Relaxed structures from a DFT study of Mn at the coincidence interface of Cu(111) with W(110)

They can include metastable forms and reference structures, such as a clean host or a free molecule. Learned potentials proposed many of the starting structures, and made any amorphous part.

A periodic cell (Cu119MnW64, net moment 4.1 μB), relaxed in r2SCAN with the first 36 atoms held:
184
Lattice="0 8.7579 0 -12.641 0 0 0 0.7303 21.6054" pbc="T T T"
W -0.008 2.207 18.65
W -1.585 4.397 18.65
W -0.008 6.586 18.65
W -1.585 8.776 18.65
W -6.326 2.131 18.687
W -9.49 2.154 18.694
W -3.163 2.186 18.675
W -7.908 4.32 18.687
W -4.744 4.343 18.694
W -11.07 4.376 18.675
W -9.49 6.533 18.694
W -6.326 6.51 18.687
W -3.163 6.565 18.675
W -7.908 8.699 18.687
W -4.744 8.722 18.694
W -11.07 8.755 18.675
Cu -0.149 0.766 20.852
Cu -2.719 0.875 20.915
Cu -7.755 1.314 20.92
Cu -1.443 2.955 20.852
Cu -11.514 3.065 20.915
Cu -6.479 3.503 20.92
Cu -0.149 5.145 20.852
Cu -2.719 5.254 20.915
Cu -7.755 5.693 20.92
Cu -1.443 7.334 20.852
Cu -11.514 7.444 20.915
Cu -6.479 7.882 20.92
Cu -10.264 1.044 20.977
Cu -5.219 1.21 20.967
Cu -3.969 3.233 20.977
Cu -9.015 3.4 20.967
Cu -10.264 5.423 20.977
Cu -5.219 5.589 20.967
Cu -3.969 7.612 20.977
Cu -9.015 7.779 20.967
Cu -0.154 1.7 1.341
Cu -1.427 3.89 1.343
Cu -0.154 6.076 1.341
Cu -1.427 8.269 1.343
Cu -2.701 1.735 1.376
Cu -10.241 1.797 1.415
Cu -7.73 1.886 1.435
Cu -5.241 1.854 1.442
Cu -11.519 3.924 1.377
Cu -8.974 4.047 1.434
Cu -3.982 3.989 1.413
Cu -6.489 4.076 1.435
Cu -2.701 6.114 1.378
Cu -10.242 6.176 1.418
Cu -5.241 6.234 1.441
Cu -7.73 6.266 1.435
Cu -11.52 8.303 1.377
Cu -8.978 8.424 1.441
Cu -3.978 8.366 1.419
Cu -6.489 8.454 1.436
Cu -11.527 1.038 3.424
Cu -1.415 1.021 3.406
Cu -2.688 3.232 3.423
Cu -0.153 3.211 3.405
Cu -11.527 5.414 3.432
Cu -1.415 5.398 3.413
Cu -2.68 7.607 3.437
Cu -0.153 7.58 3.401
Cu -8.993 1.09 3.5
Cu -6.476 1.102 3.515
Cu -3.949 1.066 3.472
Cu -10.25 3.258 3.454
Cu -7.73 3.293 3.51
Cu -5.218 3.282 3.499
Cu -3.951 5.446 3.469
Cu -8.991 5.47 3.498
Cu -6.476 5.484 3.512
Cu -10.26 7.633 3.469
Cu -7.734 7.672 3.514
Cu -5.215 7.66 3.503
Cu -10.267 0.321 5.529
Cu -2.655 0.3 5.5
Cu -0.145 0.266 5.461
Cu -11.515 2.493 5.475
Cu -3.933 2.518 5.521
Cu -1.413 2.482 5.463
Cu -10.257 4.699 5.521
Cu -2.665 4.68 5.494
Cu -0.146 4.657 5.488
Cu -1.4 6.846 5.485
Cu -11.527 6.855 5.497
Cu -3.925 6.895 5.528
Cu -7.728 0.365 5.581
Cu -5.193 0.352 5.562
Cu -8.986 2.54 5.554
Cu -6.462 2.557 5.578
Cu -7.723 4.746 5.577
Cu -5.197 4.733 5.559
Cu -8.995 6.917 5.561
Cu -6.462 6.937 5.579
Cu -2.673 1.73 7.555
Mn -0.145 1.691 7.577
Cu -10.244 1.777 7.574
Cu -5.191 1.845 7.616
Cu -7.711 1.873 7.641
Cu -11.524 3.927 7.563
Cu -1.404 3.905 7.57
Cu -8.988 4.022 7.609
Cu -3.911 3.972 7.578
Cu -6.451 4.071 7.644
Cu -10.263 6.144 7.579
Cu -2.65 6.104 7.564
Cu -0.146 6.068 7.575
Cu -5.179 6.224 7.616
Cu -7.722 6.254 7.641
Cu -1.403 8.239 7.572
Cu -11.524 8.259 7.565
Cu -8.992 8.405 7.614
Cu -6.452 8.441 7.644
Cu -3.908 8.353 7.584
Cu -3.924 1.086 9.634
Cu -2.662 3.107 9.641
Cu -10.241 3.245 9.625
Cu -3.922 5.459 9.629
Cu -2.676 7.483 9.65
Cu -10.229 7.615 9.63
Cu -1.413 0.803 9.712
Cu -11.471 0.885 9.668
Cu -8.982 1.228 9.68
Cu -6.439 1.35 9.746
Cu -0.113 2.999 9.738
Cu -5.168 3.437 9.685
Cu -7.722 3.528 9.739
Cu -1.402 5.196 9.701
Cu -11.49 5.281 9.659
Cu -8.985 5.597 9.675
Cu -6.439 5.729 9.745
Cu -0.118 7.379 9.699
Cu -5.172 7.817 9.686
Cu -7.721 7.908 9.74
W -11.058 2.189 11.918
W -4.736 2.15 11.93
W -1.575 2.209 11.928
W -9.476 4.343 11.925
W -12.635 4.404 11.941
W -3.155 4.372 11.913
W -4.736 6.528 11.928
W -11.055 6.567 11.916
W -1.576 6.588 11.924
W -9.474 8.723 11.928
W -12.637 8.778 11.926
W -3.159 8.75 11.921
W -7.894 2.13 11.951
W -6.315 4.318 11.952
W -7.895 6.509 11.95
W -6.316 8.697 11.954
W -6.32 2.149 14.184
W -12.639 2.19 14.165
W -9.48 2.163 14.175
W -3.161 2.177 14.166
W -7.901 4.339 14.183
W -4.74 4.349 14.175
W -11.058 4.369 14.169
W -1.582 4.38 14.165
W -9.48 6.541 14.175
W -6.32 6.527 14.183
W -12.639 6.571 14.165
W -3.162 6.555 14.166
W -11.058 8.748 14.166
W -7.901 8.718 14.184
W -4.74 8.728 14.176
W -1.581 8.758 14.164
W -7.903 2.15 16.446
W -11.06 2.179 16.431
W -4.742 2.162 16.442
W -1.583 2.19 16.422
W -6.322 4.339 16.446
W -9.482 4.352 16.442
W -3.164 4.368 16.432
W 0 4.38 16.422
W -7.903 6.529 16.446
W -4.742 6.541 16.442
W -11.061 6.558 16.431
W -1.583 6.569 16.422
W -9.482 8.73 16.441
W -6.322 8.718 16.447
W -3.164 8.747 16.432
W 0 8.759 16.422

A periodic cell (Cu119MnW64, net moment 4.2 μB), relaxed in r2SCAN with the first 36 atoms held:
184
Lattice="0 8.7579 0 -12.641 0 0 0 0.7303 21.6054" pbc="T T T"
W -0.008 2.207 18.65
W -1.585 4.397 18.65
W -0.008 6.586 18.65
W -1.585 8.776 18.65
W -6.326 2.131 18.687
W -9.49 2.154 18.694
W -3.163 2.186 18.675
W -7.908 4.32 18.687
W -4.744 4.343 18.694
W -11.07 4.376 18.675
W -9.49 6.533 18.694
W -6.326 6.51 18.687
W -3.163 6.565 18.675
W -7.908 8.699 18.687
W -4.744 8.722 18.694
W -11.07 8.755 18.675
Cu -0.149 0.766 20.852
Cu -2.719 0.875 20.915
Cu -7.755 1.314 20.92
Cu -1.443 2.955 20.852
Cu -11.514 3.065 20.915
Cu -6.479 3.503 20.92
Cu -0.149 5.145 20.852
Cu -2.719 5.254 20.915
Cu -7.755 5.693 20.92
Cu -1.443 7.334 20.852
Cu -11.514 7.444 20.915
Cu -6.479 7.882 20.92
Cu -10.264 1.044 20.977
Cu -5.219 1.21 20.967
Cu -3.969 3.233 20.977
Cu -9.015 3.4 20.967
Cu -10.264 5.423 20.977
Cu -5.219 5.589 20.967
Cu -3.969 7.612 20.977
Cu -9.015 7.779 20.967
Cu -0.155 1.707 1.347
Cu -1.426 3.895 1.343
Cu -0.152 6.087 1.342
Cu -1.427 8.274 1.345
Cu -2.701 1.737 1.377
Cu -10.242 1.803 1.419
Cu -7.731 1.889 1.435
Cu -5.242 1.855 1.439
Cu -11.52 3.93 1.38
Cu -8.979 4.049 1.44
Cu -3.98 3.989 1.413
Cu -6.491 4.077 1.432
Cu -2.701 6.118 1.376
Cu -10.242 6.182 1.418
Cu -5.244 6.236 1.438
Cu -7.734 6.271 1.43
Cu -11.521 8.311 1.379
Cu -8.978 8.429 1.44
Cu -3.979 8.364 1.414
Cu -6.49 8.457 1.435
Cu -11.528 1.05 3.433
Cu -1.416 1.03 3.415
Cu -2.682 3.232 3.426
Cu -0.154 3.222 3.414
Cu -11.526 5.428 3.431
Cu -1.408 5.412 3.401
Cu -2.681 7.61 3.434
Cu -0.151 7.602 3.411
Cu -8.991 1.099 3.501
Cu -6.476 1.107 3.516
Cu -3.951 1.059 3.459
Cu -10.259 3.262 3.469
Cu -7.733 3.298 3.514
Cu -5.219 3.283 3.492
Cu -3.952 5.449 3.461
Cu -8.995 5.478 3.498
Cu -6.487 5.49 3.5
Cu -10.258 7.645 3.466
Cu -7.734 7.678 3.513
Cu -5.218 7.659 3.501
Cu -10.261 0.335 5.526
Cu -2.658 0.301 5.496
Cu -0.143 0.299 5.485
Cu -11.529 2.499 5.498
Cu -3.927 2.502 5.5
Cu -1.402 2.487 5.487
Cu -10.263 4.711 5.525
Cu -5.214 4.744 5.532
Cu -2.645 4.694 5.471
Cu -0.139 4.679 5.482
Cu -11.524 6.88 5.495
Cu -3.925 6.892 5.529
Cu -1.392 6.868 5.48
Cu -5.196 0.346 5.56
Cu -7.726 0.373 5.583
Cu -8.992 2.547 5.562
Cu -6.459 2.563 5.584
Cu -7.734 4.753 5.578
Cu -8.996 6.927 5.56
Cu -6.468 6.941 5.578
Cu -2.62 1.722 7.564
Cu -0.133 1.706 7.572
Cu -10.276 1.783 7.579
Cu -5.196 1.822 7.615
Cu -7.733 1.885 7.646
Cu -11.523 3.922 7.561
Cu -1.353 3.894 7.568
Cu -9.008 4.037 7.613
Mn -3.902 3.984 7.578
Cu -6.477 4.077 7.649
Cu -2.613 6.145 7.559
Cu -0.132 6.083 7.567
Cu -10.274 6.168 7.578
Cu -7.732 6.26 7.643
Cu -5.189 6.253 7.619
Cu -11.533 8.3 7.562
Cu -1.368 8.281 7.568
Cu -9.002 8.416 7.614
Cu -6.467 8.446 7.649
Cu -3.897 8.364 7.581
Cu -11.495 0.911 9.65
Cu -3.919 1.11 9.628
Cu -10.246 3.261 9.63
Cu -11.499 5.291 9.648
Cu -2.661 7.518 9.638
Cu -10.246 7.639 9.631
Cu -1.399 0.831 9.697
Cu -8.998 1.239 9.683
Cu -6.445 1.363 9.748
Cu -0.117 3.009 9.698
Cu -2.654 3.116 9.668
Cu -7.733 3.544 9.748
Cu -5.183 3.453 9.711
Cu -1.408 5.207 9.685
Cu -3.911 5.504 9.65
Cu -8.997 5.619 9.68
Cu -6.439 5.742 9.748
Cu -0.122 7.387 9.694
Cu -5.166 7.838 9.694
Cu -7.728 7.921 9.743
W -11.057 2.185 11.913
W -4.737 2.151 11.934
W -1.571 2.202 11.936
W -9.477 4.343 11.926
W -12.639 4.396 11.921
W -3.163 4.372 11.916
W -4.747 6.534 11.943
W -11.057 6.563 11.913
W -1.58 6.584 11.918
W -9.476 8.723 11.928
W -12.636 8.773 11.922
W -3.158 8.752 11.912
W -7.896 2.134 11.954
W -6.322 4.325 11.964
W -7.898 6.512 11.952
W -6.32 8.702 11.954
W -6.322 2.149 14.187
W -9.483 2.162 14.175
W -3.163 2.175 14.168
W 0.001 2.189 14.162
W -7.903 4.34 14.185
W -4.741 4.349 14.18
W -11.061 4.367 14.165
W -1.582 4.379 14.162
W -9.483 6.541 14.175
W -6.322 6.53 14.188
W -3.162 6.556 14.166
W 0 6.568 14.16
W -11.061 8.746 14.165
W -7.903 8.718 14.185
W -4.741 8.73 14.177
W -1.582 8.755 14.162
W -11.062 2.178 16.43
W -7.905 2.15 16.447
W -4.743 2.162 16.444
W -1.584 2.19 16.422
W -6.323 4.34 16.448
W -9.484 4.351 16.442
W -3.164 4.368 16.432
W -0.001 4.379 16.421
W -7.905 6.529 16.447
W -4.743 6.542 16.443
W -11.062 6.557 16.43
W -1.583 6.569 16.421
W -9.484 8.73 16.442
W -6.323 8.719 16.448
W -3.164 8.746 16.432
W -0.001 8.758 16.421

A periodic cell (Cu120W64), relaxed in r2SCAN with the first 36 atoms held:
184
Lattice="0 8.7579 0 -12.641 0 0 0 0.7303 21.6054" pbc="T T T"
W -0.008 2.207 18.65
W -1.585 4.397 18.65
W -0.008 6.586 18.65
W -1.585 8.776 18.65
W -6.326 2.131 18.687
W -9.49 2.154 18.694
W -3.163 2.186 18.675
W -7.908 4.32 18.687
W -4.744 4.343 18.694
W -11.07 4.376 18.675
W -9.49 6.533 18.694
W -6.326 6.51 18.687
W -3.163 6.565 18.675
W -7.908 8.699 18.687
W -4.744 8.722 18.694
W -11.07 8.755 18.675
Cu -0.149 0.766 20.852
Cu -2.719 0.875 20.915
Cu -7.755 1.314 20.92
Cu -1.443 2.955 20.852
Cu -11.514 3.065 20.915
Cu -6.479 3.503 20.92
Cu -0.149 5.145 20.852
Cu -2.719 5.254 20.915
Cu -7.755 5.693 20.92
Cu -1.443 7.334 20.852
Cu -11.514 7.444 20.915
Cu -6.479 7.882 20.92
Cu -10.264 1.044 20.977
Cu -5.219 1.21 20.967
Cu -3.969 3.233 20.977
Cu -9.015 3.4 20.967
Cu -10.264 5.423 20.977
Cu -5.219 5.589 20.967
Cu -3.969 7.612 20.977
Cu -9.015 7.779 20.967
Cu -0.158 1.706 1.347
Cu -1.431 3.895 1.346
Cu -0.158 6.085 1.347
Cu -1.431 8.274 1.346
Cu -2.705 1.738 1.379
Cu -10.247 1.801 1.42
Cu -7.735 1.887 1.436
Cu -5.246 1.856 1.441
Cu -11.525 3.929 1.381
Cu -8.983 4.047 1.442
Cu -3.983 3.988 1.419
Cu -6.494 4.076 1.436
Cu -2.705 6.117 1.379
Cu -10.246 6.18 1.42
Cu -5.246 6.235 1.441
Cu -7.735 6.267 1.436
Cu -11.524 8.308 1.381
Cu -8.983 8.426 1.441
Cu -3.983 8.367 1.419
Cu -6.494 8.455 1.436
Cu -11.536 1.044 3.434
Cu -1.423 1.028 3.415
Cu -2.689 3.232 3.436
Cu -0.161 3.217 3.415
Cu -11.536 5.423 3.434
Cu -1.423 5.407 3.415
Cu -2.689 7.611 3.436
Cu -0.161 7.596 3.414
Cu -9.001 1.094 3.502
Cu -6.485 1.105 3.515
Cu -3.958 1.068 3.472
Cu -10.267 3.259 3.47
Cu -7.741 3.295 3.515
Cu -5.225 3.282 3.502
Cu -3.958 5.447 3.471
Cu -9.001 5.473 3.502
Cu -6.485 5.484 3.515
Cu -10.267 7.639 3.47
Cu -7.741 7.674 3.515
Cu -5.225 7.661 3.502
Cu -10.275 0.327 5.53
Cu -2.671 0.304 5.499
Cu -0.158 0.291 5.487
Cu -11.54 2.493 5.499
Cu -3.937 2.518 5.528
Cu -1.412 2.481 5.487
Cu -10.275 4.706 5.529
Cu -2.67 4.683 5.499
Cu -0.158 4.67 5.487
Cu -11.54 6.872 5.499
Cu -3.937 6.897 5.528
Cu -1.412 6.86 5.487
Cu -7.738 0.369 5.583
Cu -5.206 0.354 5.562
Cu -9.006 2.542 5.564
Cu -6.474 2.559 5.582
Cu -7.738 4.748 5.582
Cu -5.206 4.733 5.562
Cu -9.006 6.921 5.563
Cu -6.474 6.938 5.582
Cu -2.651 1.73 7.564
Cu -0.162 1.698 7.571
Cu -10.292 1.785 7.58
Cu -5.191 1.849 7.616
Cu -7.739 1.883 7.645
Cu -11.555 3.918 7.562
Cu -1.403 3.889 7.572
Cu -9.015 4.037 7.614
Cu -3.914 3.977 7.58
Cu -6.467 4.072 7.645
Cu -2.651 6.109 7.564
Cu -0.162 6.077 7.571
Cu -10.292 6.164 7.58
Cu -5.191 6.228 7.616
Cu -7.739 6.261 7.644
Cu -11.555 8.297 7.563
Cu -1.404 8.268 7.572
Cu -9.014 8.416 7.615
Cu -3.914 8.355 7.581
Cu -6.467 8.452 7.646
Cu -11.514 0.918 9.645
Cu -3.938 1.082 9.629
Cu -2.687 3.109 9.647
Cu -10.263 3.27 9.628
Cu -11.513 5.297 9.645
Cu -3.938 5.461 9.629
Cu -2.687 7.487 9.647
Cu -10.263 7.65 9.629
Cu -1.422 0.819 9.695
Cu -9.013 1.248 9.683
Cu -6.457 1.358 9.743
Cu -0.138 3.008 9.694
Cu -5.187 3.439 9.682
Cu -7.743 3.547 9.744
Cu -1.421 5.197 9.694
Cu -9.013 5.627 9.683
Cu -6.456 5.737 9.743
Cu -0.138 7.386 9.693
Cu -5.187 7.818 9.682
Cu -7.742 7.925 9.744
W -11.052 2.183 11.911
W -4.733 2.155 11.927
W -1.572 2.208 11.922
W -9.472 4.342 11.927
W -12.633 4.396 11.92
W -3.152 4.376 11.913
W -4.732 6.534 11.927
W -11.052 6.562 11.911
W -1.572 6.587 11.922
W -9.471 8.721 11.927
W -12.633 8.775 11.919
W -3.153 8.755 11.913
W -7.892 2.133 11.951
W -6.313 4.323 11.95
W -7.892 6.511 11.951
W -6.313 8.702 11.951
W -12.637 2.19 14.16
W -9.479 2.162 14.174
W -6.317 2.15 14.183
W -3.159 2.178 14.165
W -7.899 4.34 14.183
W -11.057 4.367 14.164
W -4.737 4.352 14.174
W -1.578 4.379 14.159
W -9.479 6.541 14.174
W -6.318 6.529 14.182
W -12.637 6.569 14.16
W -3.159 6.557 14.164
W -11.057 8.746 14.164
W -7.899 8.719 14.183
W -4.738 8.73 14.174
W -1.578 8.759 14.16
W -11.06 2.178 16.43
W -7.902 2.15 16.446
W -4.741 2.163 16.442
W -1.582 2.19 16.421
W -6.321 4.34 16.446
W -9.482 4.351 16.44
W -3.162 4.369 16.43
W 0.001 4.379 16.42
W -7.902 6.529 16.446
W -4.741 6.542 16.442
W -11.06 6.557 16.43
W -1.582 6.569 16.42
W -9.482 8.73 16.44
W -6.321 8.719 16.446
W -3.163 8.747 16.431
W 0.001 8.758 16.42

A slab (Cu119MnW64, net moment 4.2 μB), relaxed in r2SCAN with the first 36 atoms held:
184
Lattice="0 8.7579 0 -12.641 0 0 0 0 32.29" pbc="T T F"
W -1.585 0.018 13.183
W -6.325 2.131 13.22
W -9.49 2.154 13.227
W -3.163 2.186 13.208
W -0.008 2.207 13.183
W -7.908 4.32 13.22
W -4.744 4.343 13.227
W -11.07 4.376 13.208
W -1.585 4.397 13.183
W -9.49 6.533 13.227
W -6.325 6.51 13.22
W -3.163 6.565 13.208
W -0.008 6.586 13.183
W -7.908 8.699 13.22
W -4.744 8.722 13.227
W -11.07 8.755 13.208
Cu -0.149 0.766 15.385
Cu -2.719 0.875 15.448
Cu -1.443 2.955 15.385
Cu -11.514 3.065 15.448
Cu -0.149 5.145 15.385
Cu -2.719 5.254 15.448
Cu -1.443 7.334 15.385
Cu -11.514 7.444 15.448
Cu -10.264 1.044 15.509
Cu -5.218 1.21 15.499
Cu -7.754 1.314 15.452
Cu -3.969 3.233 15.509
Cu -9.015 3.4 15.499
Cu -6.479 3.503 15.452
Cu -10.264 5.423 15.509
Cu -5.218 5.589 15.499
Cu -7.754 5.693 15.452
Cu -3.969 7.612 15.509
Cu -9.015 7.779 15.499
Cu -6.479 7.882 15.452
W -11.064 2.172 6.499
W -7.905 2.167 6.505
W -4.749 2.17 6.503
W -1.587 2.175 6.496
W -9.484 4.359 6.503
W -6.328 4.357 6.505
W -3.169 4.362 6.5
W -0.004 4.364 6.496
W -7.905 6.546 6.505
W -4.748 6.549 6.503
W -11.063 6.551 6.499
W -1.587 6.554 6.496
W -9.484 8.738 6.503
W -6.327 8.735 6.505
W -3.168 8.741 6.5
W -0.004 8.743 6.496
W -9.485 2.169 8.698
W -6.327 2.166 8.701
W -3.168 2.173 8.692
W -0.005 2.176 8.687
W -11.065 4.363 8.693
W -7.906 4.355 8.701
W -4.748 4.359 8.698
W -1.587 4.366 8.687
W -9.485 6.548 8.698
W -6.327 6.545 8.701
W -3.168 6.552 8.692
W -0.005 6.555 8.687
W -11.065 8.742 8.692
W -7.906 8.734 8.701
W -4.748 8.737 8.698
W -1.587 8.745 8.687
W -11.065 2.177 10.961
W -7.907 2.155 10.973
W -4.747 2.165 10.97
W -1.587 2.186 10.951
W -6.327 4.345 10.973
W -9.486 4.354 10.97
W -3.169 4.366 10.96
W -0.004 4.375 10.951
W -7.907 6.534 10.973
W -4.747 6.544 10.97
W -11.065 6.556 10.961
W -1.587 6.565 10.951
W -9.486 8.733 10.97
W -6.327 8.724 10.973
W -3.169 8.745 10.96
W -0.004 8.754 10.951
Cu -1.432 0.249 17.495
Cu -11.528 0.282 17.525
Cu -0.161 2.438 17.493
Cu -2.705 2.47 17.524
Cu -1.432 4.628 17.494
Cu -11.527 4.661 17.524
Cu -0.161 6.815 17.492
Cu -2.704 6.85 17.526
Cu -3.982 0.34 17.561
Cu -8.987 0.396 17.578
Cu -6.494 0.425 17.569
Cu -10.25 2.531 17.559
Cu -7.738 2.615 17.569
Cu -5.246 2.584 17.578
Cu -3.984 4.721 17.556
Cu -8.984 4.777 17.573
Cu -6.494 4.804 17.569
Cu -10.251 6.91 17.561
Cu -7.738 6.995 17.569
Cu -5.246 6.964 17.578
Cu -11.536 1.777 19.585
Cu -9.004 1.818 19.64
Cu -6.488 1.824 19.645
Cu -3.962 1.798 19.616
Cu -1.428 1.761 19.567
Cu -10.261 3.992 19.607
Cu -7.742 4.016 19.643
Cu -5.23 4.007 19.634
Cu -2.701 3.969 19.578
Cu -0.163 3.951 19.567
Cu -1.428 6.139 19.571
Cu -11.536 6.154 19.588
Cu -9.001 6.198 19.637
Cu -6.488 6.206 19.642
Cu -3.965 6.178 19.613
Cu -2.694 8.346 19.589
Cu -0.163 8.324 19.564
Cu -10.269 8.369 19.619
Cu -7.744 8.395 19.645
Cu -5.229 8.386 19.637
Cu -0.164 1.033 21.635
Cu -11.53 3.249 21.646
Cu -1.438 3.241 21.632
Cu -1.429 7.608 21.645
Cu -10.279 1.068 21.687
Cu -7.75 1.079 21.709
Cu -5.22 1.075 21.696
Cu -2.689 1.055 21.663
Cu -9.006 3.268 21.696
Cu -6.485 3.268 21.704
Cu -3.962 3.257 21.674
Cu -10.271 5.446 21.677
Cu -2.697 5.434 21.653
Cu -0.164 5.42 21.651
Cu -7.746 5.46 21.705
Cu -5.224 5.456 21.692
Cu -11.54 7.616 21.66
Cu -9.011 7.646 21.699
Cu -6.485 7.649 21.705
Cu -3.958 7.635 21.676
Cu -11.523 0.298 23.729
Cu -3.965 0.326 23.739
Cu -1.445 0.294 23.716
Cu -10.249 2.515 23.745
Cu -2.719 2.507 23.725
Cu -11.528 4.724 23.727
Cu -3.963 4.703 23.733
Cu -1.441 4.721 23.714
Cu -10.262 6.894 23.738
Cu -2.706 6.888 23.718
Cu -0.164 6.888 23.712
Cu -9.004 0.332 23.757
Cu -6.484 0.329 23.763
Cu -7.737 2.523 23.761
Cu -5.231 2.52 23.751
Mn -0.164 2.505 23.759
Cu -9.005 4.709 23.753
Cu -6.484 4.716 23.759
Cu -7.747 6.902 23.762
Cu -5.222 6.899 23.751
Cu -11.527 1.775 25.832
Cu -9.003 1.783 25.8
Cu -6.48 1.786 25.805
Cu -3.959 1.777 25.783
Cu -1.44 1.771 25.823
Cu -10.282 3.973 25.78
Cu -7.748 3.976 25.801
Cu -5.212 3.973 25.791
Cu -2.682 3.967 25.762
Cu -0.163 3.989 25.821
Cu -11.54 6.173 25.771
Cu -9.012 6.163 25.796
Cu -6.48 6.161 25.801
Cu -3.949 6.159 25.779
Cu -1.426 6.17 25.76
Cu -10.269 8.348 25.789
Cu -5.216 8.349 25.797
Cu -2.695 8.343 25.771
Cu -7.744 8.352 25.806
Cu -0.163 8.356 25.762

A slab (Cu119MnW64, net moment 4.5 μB), relaxed in r2SCAN with the first 36 atoms held:
184
Lattice="0 8.7579 0 -12.641 0 0 0 0 32.29" pbc="T T F"
W -1.585 0.018 13.183
W -6.325 2.131 13.22
W -9.49 2.154 13.227
W -3.163 2.186 13.208
W -0.008 2.207 13.183
W -7.908 4.32 13.22
W -4.744 4.343 13.227
W -11.07 4.376 13.208
W -1.585 4.397 13.183
W -9.49 6.533 13.227
W -6.325 6.51 13.22
W -3.163 6.565 13.208
W -0.008 6.586 13.183
W -7.908 8.699 13.22
W -4.744 8.722 13.227
W -11.07 8.755 13.208
Cu -0.149 0.766 15.385
Cu -2.719 0.875 15.448
Cu -1.443 2.955 15.385
Cu -11.514 3.065 15.448
Cu -0.149 5.145 15.385
Cu -2.719 5.254 15.448
Cu -1.443 7.334 15.385
Cu -11.514 7.444 15.448
Cu -10.264 1.044 15.509
Cu -5.218 1.21 15.499
Cu -7.754 1.314 15.452
Cu -3.969 3.233 15.509
Cu -9.015 3.4 15.499
Cu -6.479 3.503 15.452
Cu -10.264 5.423 15.509
Cu -5.218 5.589 15.499
Cu -7.754 5.693 15.452
Cu -3.969 7.612 15.509
Cu -9.015 7.779 15.499
Cu -6.479 7.882 15.452
W -11.063 2.168 6.499
W -7.905 2.163 6.505
W -4.748 2.165 6.503
W -1.586 2.171 6.496
W -9.483 4.355 6.504
W -6.328 4.353 6.505
W -3.168 4.358 6.5
W -0.003 4.36 6.495
W -11.062 6.547 6.499
W -7.905 6.542 6.505
W -4.748 6.544 6.503
W -1.586 6.549 6.496
W -9.483 8.734 6.504
W -6.327 8.731 6.505
W -3.167 8.737 6.499
W -0.004 8.739 6.495
W -9.485 2.166 8.698
W -6.327 2.163 8.701
W -3.168 2.17 8.692
W -0.005 2.174 8.687
W -11.065 4.36 8.692
W -7.905 4.353 8.701
W -4.747 4.356 8.698
W -1.587 4.363 8.687
W -9.485 6.545 8.698
W -6.327 6.542 8.701
W -3.167 6.549 8.692
W -0.005 6.552 8.687
W -11.065 8.739 8.692
W -7.905 8.732 8.701
W -4.747 8.734 8.698
W -1.587 8.742 8.687
W -11.065 2.176 10.96
W -7.907 2.153 10.973
W -4.747 2.163 10.97
W -1.587 2.184 10.951
W -6.326 4.343 10.973
W -9.485 4.353 10.97
W -3.168 4.365 10.96
W -0.004 4.374 10.951
W -7.907 6.532 10.973
W -4.747 6.542 10.97
W -11.064 6.555 10.96
W -1.587 6.563 10.951
W -9.485 8.732 10.97
W -6.327 8.722 10.973
W -3.168 8.744 10.96
W -0.004 8.753 10.951
Cu -11.528 0.284 17.525
Cu -1.431 0.252 17.495
Cu -0.161 2.441 17.496
Cu -2.704 2.472 17.526
Cu -1.431 4.63 17.495
Cu -11.528 4.663 17.525
Cu -0.161 6.822 17.494
Cu -2.705 6.853 17.525
Cu -3.982 0.342 17.56
Cu -8.986 0.398 17.575
Cu -6.494 0.426 17.567
Cu -10.252 2.532 17.559
Cu -7.737 2.616 17.567
Cu -5.245 2.585 17.577
Cu -3.981 4.721 17.56
Cu -8.987 4.777 17.575
Cu -6.494 4.805 17.566
Cu -10.251 6.912 17.559
Cu -7.737 6.995 17.566
Cu -5.246 6.965 17.576
Cu -11.537 1.78 19.588
Cu -9.002 1.819 19.634
Cu -6.488 1.826 19.64
Cu -3.962 1.8 19.615
Cu -1.427 1.765 19.574
Cu -10.268 3.992 19.611
Cu -7.743 4.017 19.64
Cu -5.228 4.008 19.632
Cu -2.694 3.967 19.586
Cu -0.164 3.954 19.57
Cu -1.427 6.144 19.567
Cu -11.537 6.16 19.584
Cu -9.002 6.199 19.634
Cu -6.488 6.205 19.64
Cu -3.963 6.179 19.611
Cu -2.694 8.348 19.587
Cu -0.163 8.335 19.571
Cu -10.268 8.371 19.613
Cu -7.743 8.395 19.641
Cu -5.229 8.386 19.634
Cu -1.427 3.237 21.649
Cu -0.165 5.428 21.641
Cu -1.428 7.618 21.643
Cu -0.165 1.05 21.651
Cu -10.277 1.07 21.676
Cu -7.748 1.081 21.702
Cu -5.22 1.077 21.692
Cu -2.69 1.056 21.661
Cu -11.542 3.247 21.656
Cu -9.011 3.269 21.689
Cu -6.486 3.271 21.698
Cu -3.955 3.256 21.673
Cu -10.276 5.449 21.672
Cu -2.691 5.434 21.651
Cu -7.748 5.462 21.701
Cu -5.221 5.456 21.687
Cu -11.542 7.627 21.656
Cu -9.013 7.648 21.694
Cu -6.484 7.65 21.702
Cu -3.955 7.636 21.673
Cu -11.542 0.324 23.718
Cu -9.016 0.338 23.747
Cu -3.955 0.329 23.732
Cu -1.427 0.32 23.723
Cu -10.274 2.525 23.726
Cu -5.223 2.529 23.739
Cu -2.687 2.508 23.733
Cu -0.167 2.505 23.724
Cu -11.538 4.704 23.709
Cu -9.012 4.718 23.743
Cu -6.487 4.719 23.75
Cu -3.959 4.708 23.723
Cu -1.427 4.694 23.705
Cu -10.278 6.9 23.731
Cu -5.22 6.904 23.744
Cu -2.69 6.885 23.71
Cu -0.164 6.882 23.701
Cu -6.483 0.339 23.754
Cu -7.75 2.528 23.751
Cu -7.75 6.911 23.753
Cu -11.502 1.781 25.764
Cu -9.001 1.791 25.788
Cu -6.494 1.792 25.792
Cu -3.989 1.784 25.774
Cu -10.269 3.976 25.772
Cu -7.748 3.983 25.791
Cu -5.225 3.979 25.781
Cu -2.705 4.003 25.761
Cu -0.143 4.001 25.754
Cu -11.523 6.161 25.76
Cu -9.01 6.17 25.785
Cu -6.486 6.171 25.79
Cu -3.968 6.164 25.77
Cu -1.424 6.16 25.753
Cu -2.708 8.319 25.761
Cu -0.14 8.317 25.755
Cu -10.268 8.355 25.779
Cu -7.748 8.36 25.793
Cu -5.225 8.358 25.788
Mn -1.424 1.779 25.996
